Relaxed surfaces of InTe (I4/mcm)

Miller indices refer to the conventional cell with roughly a = 8.5 Å, c = 7.2 Å. A slab's termination, or an adsorbate's site, needn't be the most stable one. Unless it was free, the lattice is the bulk crystal's, which may come from another functional.

A (110) slab (12 In and 12 Te atoms), relaxed in r2SCAN with the first 12 atoms held:
24
Lattice="7.069 0 0 -3.3932 6.2014 0 0 0 32.5831" pbc="T T F"
Te 4.453 1.55 12.393
In 0.919 1.55 13.251
In 2.757 4.651 13.251
Te -0.778 4.651 14.109
In 3.535 0 16.292
Te 6.331 0.437 16.292
Te 2.576 2.663 16.292
In -1.697 3.101 16.292
Te -0.778 4.651 18.474
In 0.919 1.55 19.332
In 2.757 4.651 19.332
Te 4.453 1.55 20.19
In 0.919 1.55 7.645
Te 4.453 1.55 8.009
In 5.297 3.111 10.182
Te 1.049 3.49 10.225
Te -2.604 5.812 10.225
In 0.217 6.191 10.182
In 5.297 3.111 22.401
Te 1.049 3.49 22.358
Te -2.604 5.812 22.358
In 0.217 6.191 22.401
Te 4.453 1.55 24.574
In 0.919 1.55 24.939

A (110) slab (12 In and 12 Te atoms), relaxed in r2SCAN with the first 12 atoms held:
24
Lattice="7.069 0 0 -3.3932 6.2014 0 0 0 31.7251" pbc="T T F"
Te 4.453 1.55 12.393
In 0.919 1.55 13.251
In 2.757 4.651 13.251
Te -0.778 4.651 14.109
In 3.535 0 16.292
Te 6.331 0.437 16.292
Te 2.576 2.663 16.292
In -1.697 3.101 16.292
Te -0.778 4.651 18.474
In 0.919 1.55 19.332
In 2.757 4.651 19.332
Te 4.453 1.55 20.19
In 0.919 1.55 7.527
In 2.757 4.651 7.527
Te 4.453 1.55 7.9
Te 1.128 3.521 10.05
Te -2.684 5.781 10.05
In 3.554 0.034 10.184
In 5.353 3.067 10.184
Te 1.098 3.539 22.137
Te -2.654 5.763 22.137
In -1.696 3.102 22.4
In 0.141 6.2 22.4
Te 4.453 1.55 24.494

A (100) slab (12 In and 12 Te atoms), relaxed in r2SCAN with the first 8 atoms held:
24
Lattice="7.209 0 0 0 8.5999 0 0 0 26.0265" pbc="T T F"
Te 3.605 2.757 11.47
Te 0 5.843 11.47
In 1.802 0 13.013
In 5.407 0 13.013
In 1.802 4.3 13.013
In 5.407 4.3 13.013
Te 0 2.757 14.557
Te 3.605 5.843 14.557
Te 3.605 1.598 7.214
Te 0 7.001 7.214
In 1.802 0 8.632
In 5.407 0 8.632
In 1.802 4.3 8.961
In 5.407 4.3 8.961
Te 0 1.53 10.259
Te 3.605 7.07 10.259
Te 3.605 1.53 15.768
Te 0 7.07 15.768
In 1.802 4.3 17.065
In 5.407 4.3 17.065
In 1.802 0 17.395
In 5.407 0 17.395
Te 0 1.598 18.813
Te 3.605 7.001 18.813

A (310) slab (16 In and 16 Te atoms), relaxed in r2SCAN with the first 12 atoms held:
32
Lattice="7.209 0 0 -3.6045 13.5976 0 0 0 26.4028" pbc="T T F"
Te 3.605 11.262 11.074
In 1.802 4.079 11.842
In 5.407 4.079 11.842
Te 0 10.494 12.609
Te 0 6.031 12.818
In 1.802 0 13.201
In 5.407 0 13.201
Te 3.605 7.566 13.585
Te 3.605 3.103 13.794
In -1.802 9.518 14.561
In 1.802 9.518 14.561
Te 0 2.336 15.329
Te 3.605 13.226 7.17
In 1.804 2.39 8.125
In 5.405 2.39 8.125
Te 0 10.142 8.117
In -1.809 12.063 9.009
In 1.809 12.063 9.009
Te 3.605 4.885 9.799
Te 3.605 0.489 9.993
Te 0 2.107 10.81
In -1.83 8.357 10.81
In 1.83 8.357 10.81
Te 3.605 11.514 15.372
In 1.793 5.069 15.882
In 5.416 5.069 15.882
Te 0 13.063 16.108
Te 0 8.472 16.405
In 1.809 1.282 17.348
In 5.4 1.282 17.348
Te 3.605 3.347 18.125
Te 0 0.429 19.223

A (321) slab (20 In and 20 Te atoms), relaxed in r2SCAN with the first 16 atoms held:
40
Lattice="7.069 0 0 2.1207 16.6536 0 0 0 25.197" pbc="T T F"
Te 4.776 14.618 10.74
In 0.919 5.884 10.9
In 1.979 14.211 10.9
Te 2.616 2.684 11.234
Te 4.453 6.198 11.699
In 6.15 2.998 12.032
In 7.21 11.324 12.032
Te 4.414 10.917 12.192
Te 8.169 8.845 13.005
In 4.312 0.111 13.165
In 5.372 8.438 13.165
Te 8.129 13.565 13.498
Te 0.778 0.424 13.963
In 3.535 5.551 14.297
In 4.595 13.878 14.297
Te 0.738 5.144 14.457
Te 2.563 1.043 7.177
Te 2.57 5.835 7.774
In 6.354 15.011 7.813
Te 6.319 3.746 8.529
In 5.192 6.268 8.525
In 3.528 3.263 8.587
Te 6.52 8.628 8.634
In 4.596 11.095 8.991
Te 8.026 12.012 9.443
In 2.341 8.761 9.607
In 1.665 0.474 9.76
Te 5.941 0.021 9.97
Te 4.521 3.088 15.227
In 1.728 2.635 15.437
In 3.172 11.002 15.59
Te 4.557 7.751 15.754
In 7.987 8.667 16.206
Te 6.062 11.134 16.563
In 9.055 16.499 16.61
In 7.39 13.494 16.672
Te 6.264 16.016 16.668
In 6.229 4.752 17.384
Te 2.943 13.927 17.423
Te 0.83 2.066 18.02
